Relaxed structures: InAs0.625P0.375/InP on InAs0.25P0.75(001)

Each layer is strained to the substrate's lattice, and an alloy is one quasirandom cell.

A superlattice of the two layers (As17In48P31), relaxed in r2SCAN:
96
Lattice="8.3934 0 0 0 8.3934 0 0 0 35.7732" pbc="T T T"
In 4.197 0.001 0.712
In 0 4.211 0.719
In 4.197 4.195 0.698
In 0 8.378 0.733
As 2.107 4.207 2.26
As 6.286 4.207 2.26
As 2.107 8.382 2.284
As 6.286 8.382 2.284
In 2.099 2.109 3.809
In 6.294 2.109 3.809
In 2.139 6.283 3.846
In 6.254 6.283 3.846
P 4.197 6.271 5.35
As 0 2.123 5.365
As 4.197 2.12 5.366
As 0 6.272 5.359
In 4.197 8.343 6.824
In 4.197 4.246 6.906
In 0 8.392 6.876
In 0 4.201 6.959
P 2.115 4.214 8.396
P 6.279 4.214 8.396
As 2.116 8.378 8.399
As 6.278 8.378 8.399
In 2.145 2.143 9.878
In 6.248 2.143 9.878
In 2.101 6.252 9.925
In 6.293 6.252 9.925
As 0 2.111 11.388
P 4.197 2.114 11.385
P 0 6.277 11.38
P 4.197 6.279 11.383
In 4.197 8.392 12.822
In 0 4.245 12.907
In 4.197 4.198 12.856
In 0 8.34 12.874
As 2.116 4.216 14.434
As 6.277 4.216 14.434
As 2.116 8.373 14.409
As 6.277 8.373 14.409
In 2.099 2.092 15.946
In 6.294 2.092 15.946
In 2.157 6.301 16.008
In 6.236 6.301 16.008
As 0 2.095 17.5
As 4.197 2.095 17.502
As 0 6.299 17.495
P 4.197 6.299 17.531
In 0 4.2 19.049
In 4.197 4.229 19.022
In 4.197 8.362 19.029
In 0 8.39 19.055
P 2.106 4.203 20.492
P 6.288 4.203 20.492
P 2.105 8.388 20.496
P 6.288 8.388 20.496
In 2.106 2.099 21.943
In 6.287 2.099 21.943
In 2.099 6.294 21.955
In 6.294 6.294 21.955
P 0 2.099 23.391
P 4.197 2.099 23.405
P 0 6.295 23.405
P 4.197 6.295 23.408
In 0 0.004 24.853
In 4.197 0.001 24.858
In 0 4.194 24.853
In 4.197 4.196 24.858
P 2.097 0.001 26.309
P 6.296 0.001 26.309
P 2.097 4.196 26.309
P 6.296 4.196 26.309
In 2.098 2.099 27.763
In 6.295 2.099 27.763
In 2.098 6.295 27.762
In 6.295 6.295 27.762
P 0 2.099 29.216
P 4.197 2.099 29.216
P 0 6.294 29.216
P 4.197 6.294 29.218
In 0 0 30.667
In 4.197 0.002 30.669
In 0 4.197 30.669
In 4.197 4.195 30.672
P 2.097 0.003 32.121
P 6.297 0.003 32.121
P 2.097 4.194 32.125
P 6.297 4.194 32.125
In 2.088 2.096 33.582
In 6.305 2.096 33.582
In 2.099 6.297 33.57
In 6.295 6.297 33.57
P 4.197 2.094 35.025
P 0 6.299 35.026
P 4.197 6.299 35.025
P 0 2.094 35.054
